Relaxed structures from a DFT study of these cases:
- tetrakis(ethylmethylamido)hafnium adsorbed on a full inhibitor layer of ethanol (bound by EtOH → C2H5O* + ½ H2; 5.7 per nm²) on bare Ru(0001)
- the reaction Hf(NEtMe)4 → C12H31HfN4* + H* (by C-H scission; Hf(NEtMe)4 = tetrakis(ethylmethylamido)hafnium) at a full inhibitor layer of ethanol (bound by EtOH → C2H5O* + ½ H2; 5.7 per nm²) on bare Ru(0001)
- the reaction [C2H5O]* + Hf(NEtMe)4 → NEtMe* + [C2H5O]Hf(NEtMe)3 (Hf(NEtMe)4 = tetrakis(ethylmethylamido)hafnium) at a full inhibitor layer of ethanol (bound by EtOH → C2H5O* + ½ H2; 5.7 per nm²) on bare Ru(0001)
- the reaction Hf(NEtMe)4 → Hf(NEtMe)3* + NEtMe* (Hf(NEtMe)4 = tetrakis(ethylmethylamido)hafnium) at a full inhibitor layer of ethanol (bound by EtOH → C2H5O* + ½ H2; 5.7 per nm²) on bare Ru(0001)
- tetrakis(ethylmethylamido)hafnium adsorbed on a full inhibitor layer of ethanol (bound by EtOH → C2H5O* + ½ H2; 5.7 per nm²), less one molecule per cell, on bare Ru(0001)
- the reaction Hf(NEtMe)4 → C12H31HfN4* + H* (by C-H scission; Hf(NEtMe)4 = tetrakis(ethylmethylamido)hafnium) at a full inhibitor layer of ethanol (bound by EtOH → C2H5O* + ½ H2; 5.7 per nm²), less one molecule per cell, on bare Ru(0001)
- the reaction Hf(NEtMe)4 → Hf(NEtMe)3* + NEtMe* (Hf(NEtMe)4 = tetrakis(ethylmethylamido)hafnium) at a full inhibitor layer of ethanol (bound by EtOH → C2H5O* + ½ H2; 5.7 per nm²), less one molecule per cell, on bare Ru(0001)
- the reaction [C2H5O]* + Hf(NEtMe)4 → NEtMe* + [C2H5O]Hf(NEtMe)3 (Hf(NEtMe)4 = tetrakis(ethylmethylamido)hafnium) at a full inhibitor layer of ethanol (bound by EtOH → C2H5O* + ½ H2; 5.7 per nm²), less one molecule per cell, on bare Ru(0001)

They can include metastable forms and reference structures, such as a clean host or a free molecule. Learned potentials proposed many of the starting structures, and made any amorphous part.

A slab (C16H40O8Ru100), relaxed in r2SCAN+rVV10 with the first 50 atoms held:
164
Lattice="13.485 0 0 -6.7425 11.6784 0 0 0 25" pbc="T T F"
Ru 0 1.557 6
Ru 2.697 1.557 6
Ru 5.394 1.557 6
Ru 8.091 1.557 6
Ru 10.788 1.557 6
Ru -1.349 3.893 6
Ru 1.348 3.893 6
Ru 4.045 3.893 6
Ru 6.742 3.893 6
Ru 9.439 3.893 6
Ru -2.697 6.229 6
Ru 0 6.229 6
Ru 2.697 6.229 6
Ru 5.394 6.229 6
Ru 8.091 6.229 6
Ru -4.046 8.564 6
Ru -1.349 8.564 6
Ru 1.348 8.564 6
Ru 4.045 8.564 6
Ru 6.742 8.564 6
Ru -5.394 10.9 6
Ru -2.697 10.9 6
Ru 0 10.9 6
Ru 2.697 10.9 6
Ru 5.394 10.9 6
Ru 1.348 0.779 8.126
Ru 4.045 0.779 8.126
Ru 6.742 0.779 8.126
Ru 9.439 0.779 8.126
Ru 12.136 0.779 8.126
Ru 0 3.114 8.126
Ru 2.697 3.114 8.126
Ru 5.394 3.114 8.126
Ru 8.091 3.114 8.126
Ru 10.788 3.114 8.126
Ru -1.349 5.45 8.126
Ru 1.348 5.45 8.126
Ru 4.045 5.45 8.126
Ru 6.742 5.45 8.126
Ru 9.439 5.45 8.126
Ru -2.697 7.786 8.126
Ru 0 7.786 8.126
Ru 2.697 7.786 8.126
Ru 5.394 7.786 8.126
Ru 8.091 7.786 8.126
Ru -4.046 10.121 8.126
Ru -1.349 10.121 8.126
Ru 1.348 10.121 8.126
Ru 4.045 10.121 8.126
Ru 6.742 10.121 8.126
Ru 0.018 1.547 10.25
Ru 10.783 1.552 10.247
Ru -1.35 3.904 10.244
Ru 6.742 3.88 10.234
Ru -0.002 6.22 10.224
Ru -1.337 8.564 10.243
Ru 4.035 8.566 10.22
Ru -5.38 10.898 10.24
Ru -0.008 10.912 10.244
Ru 2.711 10.905 10.244
Ru 2.689 1.552 10.262
Ru 5.393 1.554 10.265
Ru 8.085 1.572 10.251
Ru 1.36 3.897 10.263
Ru 4.046 3.88 10.251
Ru 9.44 3.892 10.262
Ru -2.707 6.222 10.276
Ru 2.685 6.223 10.289
Ru 5.386 6.237 10.26
Ru 8.101 6.24 10.255
Ru -4.047 8.57 10.254
Ru 1.34 8.566 10.282
Ru 6.75 8.551 10.263
Ru -2.707 10.896 10.252
Ru 5.382 10.909 10.26
Ru 1.394 0.727 12.338
Ru 4.076 0.839 12.288
Ru 6.765 0.778 12.317
Ru 9.385 0.759 12.31
Ru 12.115 0.812 12.302
Ru -0.001 3.058 12.302
Ru 2.673 3.091 12.297
Ru 5.357 3.121 12.33
Ru 10.834 3.09 12.299
Ru 8.138 3.165 12.326
Ru 1.326 5.44 12.336
Ru 4.055 5.392 12.309
Ru 9.4 5.422 12.333
Ru -1.331 5.472 12.296
Ru 6.707 5.483 12.289
Ru 0.01 7.743 12.307
Ru -2.712 7.821 12.296
Ru 2.732 7.82 12.312
Ru 5.385 7.816 12.304
Ru 8.051 7.759 12.3
Ru -1.385 10.096 12.293
Ru 4.04 10.091 12.305
Ru 6.745 10.1 12.262
Ru 1.312 10.158 12.282
Ru -4.064 10.14 12.481
O 5.399 4.63 13.848
O 8.105 0.135 13.915
O -1.266 2.297 13.899
O -0.08 6.169 13.864
O 3.827 8.721 13.927
O -2.542 9.3 13.884
O 8.473 4.443 14.011
O -4.88 11.247 14.135
H 6.672 10.337 14.196
C -5.93 10.643 14.849
H 10.179 3.751 14.94
H 6.892 2.259 15.015
H 8.456 8.694 14.988
H -0.363 10.338 15.037
H 2.274 9.382 15.094
H 4.14 11.068 15.112
H 1.031 1.63 15.181
C 9.228 4.241 15.191
H -3.454 6.228 15.198
H -0.322 8.592 15.213
C 3.326 9.089 15.21
C 8.16 0.551 15.284
C -1.055 2.2 15.307
C 5.411 4.676 15.268
C -0.258 5.955 15.263
H 4.057 6.322 15.346
H 5.76 6.795 15.349
C -2.298 9.457 15.28
H 9.082 1.126 15.431
H 0.763 3.353 15.358
H -0.657 4.945 15.397
H 6.029 0.811 15.525
H -6.39 11.396 15.504
H 12.05 1.228 15.643
H 4.698 3.928 15.637
H 6.417 4.397 15.601
H 1.8 5.449 15.584
H -1.019 6.658 15.62
C 7.973 9.427 15.644
C -0.816 9.499 15.566
H -2.78 10.39 15.594
C 6.952 1.378 15.659
C 0.402 2.372 15.675
C 5.044 6.062 15.735
H -1.662 2.972 15.798
H -2.78 8.624 15.803
C 4.135 10.218 15.803
H 8.667 3.565 15.852
C 9.479 5.568 15.877
H 1.417 7.151 15.875
H 3.365 8.208 15.858
H 1.481 11.331 15.909
C 1.049 6.131 15.994
H 5.164 9.905 15.977
H 8.533 6.054 16.129
H 7.097 8.95 16.09
H -4.823 9.704 16.442
H -0.638 9.609 16.64
H 7.02 1.701 16.702
H 0.527 2.283 16.759
H 10.061 5.431 16.793
H 5.026 6.116 16.827
H 3.705 10.538 16.757
H 0.925 5.922 17.06

A slab (C28H72HfN4O8Ru100), relaxed in r2SCAN+rVV10 with the first 50 atoms held:
213
Lattice="13.485 0 0 -6.7425 11.6784 0 0 0 30" pbc="T T F"
Ru 0 1.557 6
Ru 2.697 1.557 6
Ru 5.394 1.557 6
Ru 8.091 1.557 6
Ru 10.788 1.557 6
Ru -1.349 3.893 6
Ru 1.348 3.893 6
Ru 4.045 3.893 6
Ru 6.742 3.893 6
Ru 9.439 3.893 6
Ru -2.697 6.229 6
Ru 0 6.229 6
Ru 2.697 6.229 6
Ru 5.394 6.229 6
Ru 8.091 6.229 6
Ru -4.046 8.564 6
Ru -1.349 8.564 6
Ru 1.348 8.564 6
Ru 4.045 8.564 6
Ru 6.742 8.564 6
Ru -5.394 10.9 6
Ru -2.697 10.9 6
Ru 0 10.9 6
Ru 2.697 10.9 6
Ru 5.394 10.9 6
Ru 1.348 0.779 8.126
Ru 4.045 0.779 8.126
Ru 6.742 0.779 8.126
Ru 9.439 0.779 8.126
Ru 12.136 0.779 8.126
Ru 0 3.114 8.126
Ru 2.697 3.114 8.126
Ru 5.394 3.114 8.126
Ru 8.091 3.114 8.126
Ru 10.788 3.114 8.126
Ru -1.349 5.45 8.126
Ru 1.348 5.45 8.126
Ru 4.045 5.45 8.126
Ru 6.742 5.45 8.126
Ru 9.439 5.45 8.126
Ru -2.697 7.786 8.126
Ru 0 7.786 8.126
Ru 2.697 7.786 8.126
Ru 5.394 7.786 8.126
Ru 8.091 7.786 8.126
Ru -4.046 10.121 8.126
Ru -1.349 10.121 8.126
Ru 1.348 10.121 8.126
Ru 4.045 10.121 8.126
Ru 6.742 10.121 8.126
Ru 10.787 1.553 10.244
Ru -1.356 3.897 10.236
Ru 4.042 3.888 10.242
Ru 6.74 3.89 10.235
Ru 0 6.225 10.246
Ru 5.391 6.236 10.245
Ru -1.355 8.565 10.236
Ru 2.713 10.889 10.242
Ru -0.001 1.554 10.26
Ru 2.704 1.553 10.253
Ru 5.374 1.551 10.282
Ru 8.085 1.569 10.25
Ru 1.35 3.895 10.266
Ru 9.439 3.91 10.274
Ru -2.71 6.222 10.282
Ru 2.7 6.231 10.279
Ru 8.1 6.234 10.252
Ru -4.055 8.563 10.252
Ru 1.356 8.563 10.27
Ru 4.037 8.571 10.256
Ru 6.744 8.566 10.252
Ru -5.397 10.901 10.254
Ru -2.695 10.914 10.254
Ru -0.022 10.899 10.255
Ru 5.385 10.89 10.257
Ru 1.348 0.773 12.28
Ru 6.771 0.768 12.289
Ru 9.37 0.764 12.284
Ru 12.137 0.817 12.3
Ru 0.015 3.119 12.332
Ru 2.696 3.105 12.278
Ru 5.409 3.148 12.309
Ru 8.113 3.109 12.286
Ru 10.789 3.051 12.314
Ru -1.31 5.442 12.298
Ru 1.329 5.438 12.32
Ru 4.074 5.446 12.322
Ru 6.684 5.45 12.281
Ru -2.692 7.826 12.303
Ru 0.027 7.79 12.279
Ru 2.697 7.762 12.31
Ru 5.41 7.808 12.278
Ru 8.057 7.809 12.292
Ru -1.372 10.023 12.333
Ru -4.097 10.126 12.286
Ru 1.328 10.142 12.297
Ru 6.748 10.113 12.29
Ru 4.023 0.786 12.448
Ru 9.414 5.446 12.36
Ru 4.036 10.094 12.373
O 8.097 0.084 13.878
O 11.985 2.171 13.92
O 5.511 4.724 13.893
O 0.061 4.776 13.908
O -2.098 8.859 14.071
O 9.098 5.324 14.32
H -0.331 7.728 14.306
N 3.848 0.728 14.396
O 3.957 10.065 14.357
H 1.957 1.62 14.514
H 3.242 8.129 14.583
H -1.179 11.258 14.706
H 8.55 2.507 14.949
C -1.244 8.081 14.877
H 3.599 3.399 15.002
H 10.251 3.745 14.95
H -2.431 5.299 14.97
H 8.687 7.745 14.975
C 3.16 9.152 15.041
H 2.09 9.417 14.966
H -4.637 10.246 14.969
H 5.897 7.118 15.052
H 5.532 11.423 15.096
C 2.817 1.398 15.171
H 6.85 2.071 15.175
C 10.089 4.809 15.169
C 5.937 4.973 15.241
H 2.344 5.381 15.189
H -1.771 7.162 15.163
C 4.765 0.048 15.278
C 8.204 0.401 15.262
C 11.74 1.812 15.28
C 0.304 4.718 15.31
H 7.03 4.899 15.259
H 7.185 9.751 15.29
H 10.672 1.594 15.391
C 7.869 1.853 15.508
H 1.194 6.679 15.495
H 9.222 0.151 15.579
H 0.141 0.806 15.559
H 0.544 3.679 15.567
C 12.56 0.616 15.69
C 1.429 5.64 15.728
C 5.481 6.336 15.7
H 4.392 6.41 15.677
C -5.281 9.734 15.704
C 3.304 2.7 15.791
H -0.625 4.98 15.833
H -0.119 9.654 15.83
H -2.506 10.946 15.844
H 0.77 11.436 15.819
H -1.517 2.684 15.904
H 5.513 4.191 15.877
C 8.673 8.314 15.912
H 2.457 0.717 15.956
H 5.214 0.737 16.007
C -0.745 8.805 16.105
H -3.793 8.312 16.312
H 4.162 2.529 16.445
H 2.519 3.157 16.393
C 3.578 9.083 16.5
H 7.957 2.097 16.571
C 9.708 4.98 16.629
H 8.016 7.794 16.613
H 4.638 8.837 16.578
H 12.382 0.377 16.743
H 5.824 6.522 16.722
H -0.148 8.126 16.718
H -1.585 9.162 16.704
H 8.739 4.519 16.831
H 1.613 5.551 16.803
H 9.647 6.035 16.898
O -5.269 10.448 16.917
H 2.999 8.327 17.037
H 3.418 10.051 16.982
H 10.454 4.502 17.271
H 0.644 1.677 17.599
H -0.819 10.855 18.133
H 4.789 0.489 18.42
H 1.486 3.016 18.373
H 6.466 8.944 18.436
C 1 2.049 18.56
Hf -4.594 10.791 18.681
H 7.86 6.931 18.938
C -1.543 11.253 18.865
H -1.367 8.61 18.963
N -2.634 10.308 19.051
N 1.895 1.088 19.171
H 0.12 2.247 19.193
H 6.141 6.622 19.235
H -3.017 8.302 19.526
C 6.72 8.696 19.471
C 7.007 7.199 19.567
C -2.194 9.02 19.56
H 4.224 2.45 19.715
H 6.699 0.713 19.932
N 7.829 9.544 19.885
H 2.909 3.6 19.978
H 5.828 8.931 20.075
C -0.789 11.62 20.141
C 3.388 2.702 20.371
C 2.407 1.535 20.459
H 7.231 6.894 20.59
H -1.848 9.071 20.601
H -0.263 10.759 20.557
H 5.271 0.324 20.903
H 2.919 0.692 20.943
H 1.574 1.811 21.127
C -5.41 9.514 21.314
H 3.785 2.946 21.358
H -4.602 10.204 21.578
H 8.383 8.522 21.67
H 7.185 9.813 21.888

A slab (C17H43NO7Ru100), relaxed in r2SCAN+rVV10 with the first 50 atoms held:
168
Lattice="13.485 0 0 -6.7425 11.6784 0 0 0 30" pbc="T T F"
Ru 0 1.557 6
Ru 2.697 1.557 6
Ru 5.394 1.557 6
Ru 8.091 1.557 6
Ru 10.788 1.557 6
Ru -1.349 3.893 6
Ru 1.348 3.893 6
Ru 4.045 3.893 6
Ru 6.742 3.893 6
Ru 9.439 3.893 6
Ru -2.697 6.229 6
Ru 0 6.229 6
Ru 2.697 6.229 6
Ru 5.394 6.229 6
Ru 8.091 6.229 6
Ru -4.046 8.564 6
Ru -1.349 8.564 6
Ru 1.348 8.564 6
Ru 4.045 8.564 6
Ru 6.742 8.564 6
Ru -5.394 10.9 6
Ru -2.697 10.9 6
Ru 0 10.9 6
Ru 2.697 10.9 6
Ru 5.394 10.9 6
Ru 1.348 0.779 8.126
Ru 4.045 0.779 8.126
Ru 6.742 0.779 8.126
Ru 9.439 0.779 8.126
Ru 12.136 0.779 8.126
Ru 0 3.114 8.126
Ru 2.697 3.114 8.126
Ru 5.394 3.114 8.126
Ru 8.091 3.114 8.126
Ru 10.788 3.114 8.126
Ru -1.349 5.45 8.126
Ru 1.348 5.45 8.126
Ru 4.045 5.45 8.126
Ru 6.742 5.45 8.126
Ru 9.439 5.45 8.126
Ru -2.697 7.786 8.126
Ru 0 7.786 8.126
Ru 2.697 7.786 8.126
Ru 5.394 7.786 8.126
Ru 8.091 7.786 8.126
Ru -4.046 10.121 8.126
Ru -1.349 10.121 8.126
Ru 1.348 10.121 8.126
Ru 4.045 10.121 8.126
Ru 6.742 10.121 8.126
Ru 8.087 1.57 10.247
Ru 10.789 1.554 10.237
Ru -1.353 3.906 10.237
Ru 4.04 3.893 10.239
Ru 6.742 3.889 10.24
Ru 5.389 6.235 10.246
Ru -4.054 8.559 10.246
Ru -1.349 8.566 10.24
Ru -2.692 10.908 10.239
Ru 2.715 10.891 10.239
Ru 5.379 1.546 10.289
Ru 0.003 1.552 10.265
Ru 2.709 1.557 10.258
Ru 1.354 3.9 10.272
Ru 9.442 3.909 10.268
Ru -2.706 6.218 10.281
Ru -0.002 6.227 10.252
Ru 2.697 6.23 10.275
Ru 8.1 6.232 10.252
Ru 1.352 8.567 10.269
Ru 4.036 8.571 10.255
Ru 6.746 8.567 10.253
Ru -5.392 10.895 10.267
Ru -0.013 10.903 10.251
Ru 5.387 10.89 10.258
Ru 1.353 0.764 12.291
Ru 6.78 0.771 12.296
Ru 9.378 0.76 12.269
Ru 12.128 0.811 12.301
Ru -0.007 3.089 12.305
Ru 2.688 3.109 12.291
Ru 8.115 3.113 12.288
Ru 10.806 3.068 12.303
Ru 5.397 3.152 12.298
Ru 1.311 5.45 12.337
Ru 4.075 5.442 12.319
Ru 9.404 5.444 12.346
Ru -1.292 5.462 12.321
Ru 6.693 5.459 12.286
Ru -2.693 7.833 12.298
Ru 0.025 7.804 12.279
Ru 2.693 7.767 12.306
Ru 5.407 7.808 12.276
Ru 8.052 7.804 12.293
Ru -4.086 10.103 12.289
Ru -1.383 10.054 12.318
Ru 1.332 10.136 12.299
Ru 6.751 10.11 12.293
Ru 4.014 0.787 12.418
Ru 4.037 10.094 12.368
O 8.158 0.155 13.903
O 12.033 2.231 13.895
O 5.43 4.715 13.876
O 0.036 5.008 13.988
O -2.31 9.087 13.993
O 8.977 5.328 14.281
H 1.747 0.681 14.401
N 3.823 0.954 14.368
O 3.993 10.077 14.351
H -0.777 7.853 14.622
H 3.232 8.173 14.622
H 9.013 2.596 14.689
H 2.158 3.137 14.745
H 5.839 0.754 14.852
H -2.649 5.933 14.928
H 2.112 9.493 14.98
C 2.564 1.035 15.069
H 7.297 2.414 15.069
C -1.546 8.529 15.051
C 3.175 9.204 15.059
C 8.43 0.588 15.235
H 6.733 6.71 15.168
H 4.979 6.998 15.164
H 1.28 7.159 15.197
H -0.267 10.221 15.213
C 4.935 1.201 15.259
C 11.899 2.051 15.307
C 5.542 4.929 15.28
C 9.98 5.33 15.263
H 2.278 5.71 15.316
H 5.176 11.574 15.293
C 8.3 2.091 15.355
H 5.118 2.274 15.398
H 10.366 4.31 15.417
C 0.158 5.322 15.369
H 9.441 0.249 15.486
H 0.024 0.63 15.537
H 10.838 2.118 15.561
C 2.23 2.426 15.586
H 6.381 4.324 15.644
C 5.779 6.386 15.591
H 4.617 4.568 15.747
H -0.761 5.816 15.703
C 1.361 6.183 15.681
H -2.212 7.912 15.667
C 12.45 0.723 15.77
H -1.081 2.892 15.793
H 7.726 0.089 15.912
H 2.567 0.317 15.908
H 0.237 4.379 15.921
C -0.876 9.598 15.873
H 1.27 2.422 16.106
H 4.74 0.769 16.251
H 2.992 2.79 16.278
H 8.497 2.428 16.377
H 9.093 6.915 16.424
H -1.617 10.225 16.371
C 3.593 9.162 16.52
C 9.424 5.883 16.562
H 4.651 8.909 16.604
H -0.225 9.15 16.63
H 5.799 6.546 16.673
H 1.443 6.329 16.762
H 12.33 0.636 16.855
H 8.566 5.293 16.892
H 3.439 10.14 16.981
H 3.006 8.422 17.07
H -3.302 5.86 17.349

A molecule (C11H29HfN3O), relaxed in r2SCAN+rVV10:
45
C11H29HfN3O
C 0.084 0.056 -3.827
C -1.078 0.761 -3.153
O -0.965 0.722 -1.761
H 1.028 0.539 -3.565
H -0.025 0.077 -4.913
H 0.134 -0.986 -3.504
H -1.123 1.808 -3.48
H -2.025 0.293 -3.456
Hf -0.527 0.079 0.013
C 1.717 2.978 1.967
C 0.705 1.88 2.29
N -0.294 1.666 1.259
C -1.229 2.767 1.115
H 2.225 2.761 1.025
H 2.47 3.051 2.755
H 1.238 3.954 1.877
H 1.238 0.938 2.448
H 0.206 2.122 3.243
H -1.742 2.983 2.064
H -2.001 2.517 0.379
H -0.756 3.696 0.773
C -2.042 -2.442 -1.223
C -2.558 -2.254 0.195
N -1.944 -1.123 0.863
C -2.48 -0.954 2.201
H -0.955 -2.573 -1.234
H -2.291 -1.582 -1.848
H -2.483 -3.328 -1.681
H -3.654 -2.133 0.17
H -2.371 -3.173 0.776
H -2.303 -1.846 2.819
H -3.567 -0.784 2.184
H -2.013 -0.102 2.696
C 3.548 -0.111 0.213
C 2.318 -0.349 -0.659
N 1.203 -0.985 0.029
C 1.482 -2.333 0.471
H 4.312 0.434 -0.344
H 3.989 -1.053 0.543
H 3.285 0.47 1.098
H 2.609 -0.942 -1.542
H 1.975 0.621 -1.05
H 2.239 -2.371 1.265
H 1.848 -2.962 -0.356
H 0.573 -2.789 0.867
